Relaxed structures from a DFT study of MoO2Br2 adsorbed on Si-terminated Mo3Si(110)

They can include metastable forms and reference structures, such as a clean host or a free molecule. Learned potentials proposed many of the starting structures, and made any amorphous part.

A slab (Br2Mo49O2Si24), relaxed in rev-vdW-DF2 with the first 32 atoms held:
77
Lattice="11.9807 0 0 -3.9936 11.2955 0 0 0 22.5" pbc="T T F"
Si 5.99 0 6
Si 9.984 1.412 6
Si 1.997 2.824 6
Si 5.99 4.236 6
Si -1.997 5.648 6
Si 1.997 7.06 6
Si 5.99 8.472 6
Si -1.997 9.884 6
Mo 0.499 0.706 6.865
Mo 3.494 0.706 6.865
Mo -0.499 3.53 6.865
Mo 8.486 3.53 6.865
Mo 4.493 6.354 6.865
Mo 7.488 6.354 6.865
Mo 0.499 9.178 6.865
Mo 3.494 9.178 6.865
Mo 7.987 0.706 7.729
Mo 5.99 2.118 7.729
Mo 3.994 3.53 7.729
Mo 1.997 4.942 7.729
Mo 0 6.354 7.729
Mo -1.997 7.766 7.729
Mo 7.987 9.178 7.729
Mo 5.99 10.589 7.729
Mo 1.498 2.118 8.594
Mo 10.483 2.118 8.594
Mo 6.489 4.942 8.594
Mo 9.485 4.942 8.594
Mo 2.496 7.766 8.594
Mo 5.491 7.766 8.594
Mo -1.498 10.589 8.594
Mo 1.498 10.589 8.594
Si 0.013 0.018 9.428
Si 3.995 1.404 9.43
Si 7.994 2.836 9.443
Si -0.008 4.234 9.43
Si 7.992 7.058 9.436
Si 0.009 8.482 9.443
Si 3.99 9.887 9.436
Si 3.999 5.656 9.485
Mo 9.415 0.625 10.324
Mo 6.566 0.781 10.315
Mo 2.548 3.604 10.31
Mo -1.452 6.451 10.315
Mo -2.548 9.085 10.324
Mo 6.553 9.267 10.292
Mo 5.418 3.488 10.351
Mo 1.482 6.271 10.351
Mo 6.025 6.377 11.125
Mo 4.004 7.806 11.125
Mo 1.993 0.702 11.154
Mo -0.002 2.113 11.154
Mo 9.984 3.513 11.16
Mo 8.01 4.949 11.156
Mo 1.997 9.201 11.156
Mo -0.016 10.584 11.16
Mo 4.392 2.022 12.033
Mo 0.442 4.815 12.032
Mo 7.572 10.708 12.039
Mo 7.532 2.177 12.126
Mo -0.458 7.827 12.126
Mo 8.444 7.625 12.179
Mo 4.373 10.503 12.179
Mo 3.593 5.081 12.253
Si 6.13 8.67 12.639
Si 5.999 0.096 12.69
Si 9.927 1.322 12.697
Si 2.048 2.896 12.71
Si 6.077 4.15 12.735
Si -1.91 5.689 12.69
Si 1.887 7.113 12.736
Si -2.062 9.8 12.697
Mo 4.901 6.932 13.705
O 5.062 4.885 13.881
O 2.918 6.4 13.881
Br 7.372 7.023 14.764
Br 4.162 9.292 14.764

A slab (Br2Mo49O2Si24), relaxed in rev-vdW-DF2 with the first 32 atoms held:
77
Lattice="11.9807 0 0 -3.9936 11.2955 0 0 0 22.5" pbc="T T F"
Si 5.99 0 6
Si 9.984 1.412 6
Si 1.997 2.824 6
Si 5.99 4.236 6
Si -1.997 5.648 6
Si 1.997 7.06 6
Si 5.99 8.472 6
Si -1.997 9.884 6
Mo 0.499 0.706 6.865
Mo 3.494 0.706 6.865
Mo -0.499 3.53 6.865
Mo 8.486 3.53 6.865
Mo 4.493 6.354 6.865
Mo 7.488 6.354 6.865
Mo 0.499 9.178 6.865
Mo 3.494 9.178 6.865
Mo 7.987 0.706 7.729
Mo 5.99 2.118 7.729
Mo 3.994 3.53 7.729
Mo 1.997 4.942 7.729
Mo 0 6.354 7.729
Mo -1.997 7.766 7.729
Mo 7.987 9.178 7.729
Mo 5.99 10.589 7.729
Mo 1.498 2.118 8.594
Mo 10.483 2.118 8.594
Mo 6.489 4.942 8.594
Mo 9.485 4.942 8.594
Mo 2.496 7.766 8.594
Mo 5.491 7.766 8.594
Mo -1.498 10.589 8.594
Mo 1.498 10.589 8.594
Si -0.005 4.228 9.405
Si 4.009 5.644 9.422
Si -0.008 8.485 9.422
Si 3.989 9.877 9.419
Si 3.994 1.387 9.452
Si 7.982 2.816 9.457
Si 7.963 7.051 9.452
Si 7.981 11.288 9.457
Mo 9.438 0.64 10.323
Mo 5.453 3.436 10.316
Mo 2.558 3.612 10.314
Mo 1.423 6.249 10.31
Mo -1.441 6.44 10.314
Mo -2.572 9.11 10.316
Mo 6.573 0.762 10.375
Mo 6.514 9.275 10.375
Mo 0.034 2.158 11.131
Mo 10.01 3.575 11.131
Mo 3.948 7.708 11.096
Mo 1.958 9.115 11.096
Mo 1.991 0.7 11.172
Mo 7.984 4.935 11.172
Mo 5.975 6.336 11.176
Mo -0.012 10.569 11.176
Mo 4.429 2.049 12.101
Mo 0.464 4.892 12.108
Mo 3.534 4.997 12.11
Mo 8.442 7.683 12.101
Mo -0.46 7.821 12.11
Mo 4.369 10.415 12.077
Mo 7.629 2.238 12.232
Mo 7.554 10.762 12.232
Si 10.071 1.535 12.65
Si 5.905 0.084 12.742
Si 2.043 2.889 12.693
Si 5.93 4.15 12.688
Si -1.951 5.713 12.693
Si 1.954 6.999 12.684
Si 6.098 8.419 12.742
Si -2.057 9.798 12.688
O 5.159 9.309 13.834
O 3.064 10.791 13.834
Mo 9.028 0.059 14.245
Br 7.956 2.279 14.966
Br 7.484 11.085 14.966
